Relaxed structures from a DFT study of the gas-phase ligand exchange TiBr4 + AlH(CH3)2 → TiHBr3 + Al(CH3)2Br

They can include metastable forms and fragments. Learned potentials proposed many of the starting structures.

The products' complex (1 Al, 4 Br, 2 C, 7 H and 1 Ti atoms, singlet), relaxed in ωB97X-D3(BJ):
15
pbc="F F F"
Ti -1.452 0.29 2.187
Br 0.014 -1.554 1.228
Br -1.751 1.804 3.92
Br -3.517 -0.223 1.307
Br -0.036 1.86 0.774
Al 0.593 -0.062 -0.62
C 2.522 -0.051 -0.812
H 2.886 -0.996 -1.251
H 2.852 0.766 -1.476
H 3.026 0.082 0.159
C -0.769 -0.252 -1.987
H -0.669 -1.212 -2.521
H -0.697 0.551 -2.74
H -1.784 -0.215 -1.558
H -1.218 -0.788 3.39

An intermediate (1 Al, 4 Br, 2 C, 7 H and 1 Ti atoms, singlet), relaxed in ωB97X-D3(BJ):
15
pbc="F F F"
Ti 1.289 -2.002 0.064
Br 3.353 -1.031 0.417
Br 0.939 -2.623 -2.128
Br -0.685 -1.441 1.496
Br 1.469 -4.044 1.201
Al -0.427 0.524 0.067
C 0.267 1.983 1.145
H 0.647 2.804 0.513
H -0.515 2.41 1.796
H 1.095 1.65 1.792
C -1.855 0.527 -1.249
H -1.641 1.232 -2.071
H -1.994 -0.471 -1.696
H -2.816 0.831 -0.802
H 0.873 -0.35 -0.546
